Relaxed structures: Fm-3m Au(111) on Fdd2 Ag2O3(010)

12 cells of Au(111) on 5 of Ag2O3(010), with [2-1-1] along [105]; the film is strained by +4.0% and +3.8% in the plane and −5.0% along its normal. The learned potential PET-MAD placed the film on the substrate, for up to three pairs of terminations. DFT then relaxed up to 6 Å on each side of the interface, with the rest of the substrate held and the rest of the film rigid, and the same atoms of each slab alone.

The interface (Ag70Au60O105), relaxed in r2SCAN+rVV10:
235
Lattice="-9.0522 -5.2388 0 9.0522 -5.2388 0 0 0 46.08" pbc="T T F"
O -1.008 -7.849 6.874
O 2.613 -7.849 6.874
O -2.819 -2.61 6.874
O 0.802 -2.61 6.874
O 4.423 -2.61 6.874
Ag -6.013 -6.54 7.345
Ag -2.392 -6.54 7.345
Ag 1.229 -6.54 7.345
Ag 4.85 -6.54 7.345
Ag -0.582 -1.301 7.345
O -7.45 -5.215 7.619
O -3.829 -5.215 7.619
O -0.208 -5.215 7.619
O 3.413 -5.215 7.619
O 7.034 -5.215 7.619
Ag -0.824 -9.043 8.436
Ag -6.256 -3.804 8.436
Ag -2.635 -3.804 8.436
Ag 0.986 -3.804 8.436
Ag 4.607 -3.804 8.436
O -3.048 -7.695 9.021
O 0.573 -7.695 9.021
O 4.194 -7.695 9.021
O -1.238 -2.456 9.021
O 2.383 -2.456 9.021
O -5.853 -5.063 10.03
O -2.232 -5.063 10.03
O 1.389 -5.063 10.03
O 5.01 -5.063 10.03
O 8.631 -5.063 10.03
Ag -3.621 -6.485 10.516
Ag 0 -6.485 10.516
Ag 3.621 -6.485 10.516
Ag -1.81 -1.246 10.516
Ag 1.81 -1.246 10.516
O -1.263 -7.86 11.141
O 2.358 -7.86 11.141
O -3.073 -2.621 11.141
O 0.547 -2.621 11.141
O 4.168 -2.621 11.141
Ag -0.022 -9.259 11.726
Ag -5.453 -4.02 11.726
Ag -1.832 -4.02 11.726
Ag 1.789 -4.02 11.726
Ag 5.41 -4.02 11.726
O -7.655 -5.419 12.184
O -4.034 -5.419 12.184
O -0.414 -5.419 12.184
O 3.207 -5.419 12.184
O 6.828 -5.419 12.184
O -3.129 -8.039 13.283
O 0.492 -8.039 13.283
O 4.112 -8.039 13.283
O -1.319 -2.8 13.283
O 2.302 -2.8 13.283
Ag -4.522 -6.622 13.744
Ag -0.901 -6.622 13.744
Ag 2.72 -6.622 13.744
Ag 6.341 -6.622 13.744
Ag 0.909 -1.383 13.744
O -5.774 -5.239 14.345
O -2.153 -5.239 14.345
O 1.468 -5.239 14.345
O 5.089 -5.239 14.345
O 8.71 -5.239 14.345
Ag 0.909 -9.094 14.947
Ag -4.522 -3.855 14.947
Ag -0.901 -3.855 14.947
Ag 2.72 -3.855 14.947
Ag 6.341 -3.855 14.947
O -1.319 -7.678 15.408
O 2.302 -7.678 15.408
O -3.129 -2.439 15.408
O 0.492 -2.439 15.408
O 4.112 -2.439 15.408
O -7.655 -5.058 16.508
O -4.035 -5.058 16.508
O -0.414 -5.058 16.508
O 3.207 -5.058 16.508
O 6.828 -5.058 16.508
Ag -5.427 -6.475 16.969
Ag -1.806 -6.475 16.969
Ag 1.815 -6.475 16.969
Ag 5.435 -6.475 16.969
Ag 0.004 -1.236 16.969
O -3.058 -7.858 17.57
O 0.562 -7.858 17.57
O 4.183 -7.858 17.57
O -1.248 -2.619 17.57
O 2.373 -2.619 17.57
Ag -1.806 -9.242 18.172
Ag 1.815 -9.242 18.172
Ag -3.617 -4.003 18.172
Ag 0.004 -4.003 18.172
Ag 3.625 -4.003 18.172
O -5.845 -5.419 18.633
O -2.224 -5.419 18.633
O 1.397 -5.419 18.633
O 5.018 -5.419 18.633
O 8.639 -5.419 18.633
O -1.319 -8.039 19.732
O 2.302 -8.039 19.732
O -3.129 -2.8 19.732
O 0.492 -2.8 19.732
O 4.112 -2.8 19.732
Ag -6.332 -6.622 20.193
Ag -2.711 -6.622 20.193
Ag 0.909 -6.622 20.193
Ag 4.53 -6.622 20.193
Ag -0.901 -1.383 20.193
O -7.585 -5.239 20.795
O -3.964 -5.239 20.795
O -0.343 -5.239 20.795
O 3.278 -5.239 20.795
O 6.899 -5.239 20.795
Ag -0.901 -9.094 21.397
Ag -6.332 -3.855 21.397
Ag -2.712 -3.855 21.397
Ag 0.909 -3.855 21.397
Ag 4.53 -3.855 21.397
O -3.129 -7.678 21.858
O 0.492 -7.678 21.858
O 4.112 -7.678 21.858
O -1.319 -2.439 21.858
O 2.302 -2.439 21.858
O -5.845 -5.058 22.957
O -2.224 -5.058 22.957
O 1.397 -5.058 22.957
O 5.018 -5.058 22.957
O 8.639 -5.058 22.957
Ag -3.607 -6.473 23.432
Ag 0.005 -6.465 23.429
Ag 3.628 -6.464 23.423
Ag -1.805 -1.224 23.424
Ag 1.821 -1.232 23.424
O -1.236 -7.86 24.011
O 2.4 -7.87 23.99
O -3.037 -2.625 23.984
O 0.58 -2.623 24.001
O 4.194 -2.618 24.016
Ag 0.029 -9.234 24.596
Ag -5.386 -3.996 24.589
Ag -1.778 -3.988 24.598
Ag 1.829 -3.999 24.609
Ag 5.439 -4.002 24.619
O -7.663 -5.432 25.112
O -4.034 -5.437 25.129
O -0.431 -5.417 25.132
O 3.189 -5.42 25.123
O 6.803 -5.422 25.125
O 4.245 -7.998 26.045
O 0.591 -8.009 26.068
O -1.229 -2.791 26.097
O -3.118 -8.076 26.169
O 2.341 -2.844 26.155
Ag -4.504 -6.698 26.698
Ag -0.837 -6.704 26.68
Ag 2.813 -6.705 26.671
Ag 6.428 -6.685 26.694
Ag 0.974 -1.452 26.688
O 8.783 -5.339 27.45
O -5.703 -5.311 27.487
O 1.511 -5.435 27.645
O 5.126 -5.396 27.602
O -2.074 -5.398 27.691
Ag -4.217 -3.991 27.746
Ag 1.173 -9.235 27.768
Ag -0.562 -3.99 27.826
Ag 2.992 -4.024 27.864
Ag 6.571 -4.011 27.858
O 2.704 -7.977 28.19
O -0.981 -7.941 28.224
O -2.74 -2.693 28.253
O 0.829 -2.555 28.385
O 4.284 -2.51 28.415
Au -1.899 -5.283 29.949
Au 1.137 -5.24 29.884
Au 4.216 -5.152 30.019
Au -4.791 -5.102 30.148
Au 2.687 -2.268 30.128
Au -0.371 -2.224 30.138
Au -3.337 -7.764 30.17
Au -0.273 -7.77 30.215
Au -7.79 -5.052 30.225
Au 7.219 -5.078 30.209
Au -3.381 -2.373 30.214
Au 2.715 -7.683 30.251
Au -0.298 -4.295 32.162
Au 2.646 -4.268 32.22
Au -3.23 -4.255 32.327
Au -0.301 -9.478 32.426
Au -4.841 -6.864 32.388
Au -1.853 -6.848 32.366
Au 1.171 -6.816 32.386
Au 4.233 -6.828 32.406
Au 5.656 -4.253 32.383
Au -6.275 -4.226 32.417
Au 1.233 -1.657 32.394
Au -1.765 -1.642 32.404
Au -1.804 -8.612 34.603
Au 1.214 -8.612 34.603
Au -6.33 -5.992 34.603
Au -3.312 -5.992 34.603
Au -0.295 -5.992 34.603
Au 2.722 -5.992 34.603
Au 5.74 -5.992 34.603
Au -4.821 -3.373 34.603
Au -1.804 -3.373 34.603
Au 1.214 -3.373 34.603
Au 4.231 -3.373 34.603
Au -0.295 -0.754 34.603
Au -3.313 -7.735 36.853
Au -0.295 -7.735 36.853
Au 2.722 -7.735 36.853
Au -7.839 -5.116 36.853
Au -4.822 -5.116 36.853
Au -1.804 -5.116 36.853
Au 1.213 -5.116 36.853
Au 4.231 -5.116 36.853
Au 7.248 -5.116 36.853
Au -3.313 -2.497 36.853
Au -0.295 -2.497 36.853
Au 2.722 -2.497 36.853
Au -0.295 -9.481 39.143
Au -4.821 -6.862 39.143
Au -1.803 -6.862 39.143
Au 1.214 -6.862 39.143
Au 4.231 -6.862 39.143
Au -6.329 -4.242 39.143
Au -3.312 -4.242 39.143
Au -0.295 -4.242 39.143
Au 2.723 -4.242 39.143
Au 5.74 -4.242 39.143
Au -1.803 -1.623 39.143
Au 1.214 -1.623 39.143

The strained slab of Fm-3m Au(111) alone (Au60), relaxed in r2SCAN+rVV10:
60
Lattice="-9.0522 -5.2388 0 9.0522 -5.2388 0 0 0 22.4" pbc="T T F"
Au -3.327 -7.714 6.737
Au -0.309 -7.714 6.737
Au 2.708 -7.714 6.737
Au -7.853 -5.094 6.737
Au -4.835 -5.094 6.737
Au -1.818 -5.094 6.737
Au 1.2 -5.094 6.737
Au 4.217 -5.094 6.737
Au 7.234 -5.094 6.737
Au -3.327 -2.475 6.737
Au -0.309 -2.475 6.737
Au 2.708 -2.475 6.737
Au -0.309 -9.449 8.977
Au -4.835 -6.83 8.977
Au -1.818 -6.83 8.977
Au 1.199 -6.83 8.977
Au 4.217 -6.83 8.977
Au -6.344 -4.21 8.977
Au -3.327 -4.21 8.977
Au -0.309 -4.21 8.977
Au 2.708 -4.21 8.977
Au 5.726 -4.21 8.977
Au -1.818 -1.591 8.977
Au 1.199 -1.591 8.977
Au -1.818 -8.591 11.197
Au 1.199 -8.591 11.197
Au -6.344 -5.972 11.197
Au -3.327 -5.972 11.197
Au -0.309 -5.972 11.197
Au 2.708 -5.972 11.197
Au 5.726 -5.972 11.197
Au -4.835 -3.352 11.197
Au -1.818 -3.352 11.197
Au 1.2 -3.352 11.197
Au 4.217 -3.352 11.197
Au -0.309 -0.733 11.197
Au -3.327 -7.715 13.447
Au -0.309 -7.715 13.447
Au 2.708 -7.715 13.447
Au -7.853 -5.095 13.447
Au -4.836 -5.095 13.447
Au -1.818 -5.095 13.447
Au 1.199 -5.095 13.447
Au 4.217 -5.095 13.447
Au 7.234 -5.095 13.447
Au -3.327 -2.476 13.447
Au -0.31 -2.476 13.447
Au 2.708 -2.476 13.447
Au -0.309 -9.461 15.738
Au -4.835 -6.841 15.738
Au -1.817 -6.841 15.738
Au 1.2 -6.841 15.738
Au 4.217 -6.841 15.738
Au -6.344 -4.222 15.738
Au -3.326 -4.222 15.738
Au -0.309 -4.222 15.738
Au 2.709 -4.222 15.738
Au 5.726 -4.222 15.738
Au -1.817 -1.602 15.738
Au 1.2 -1.602 15.738
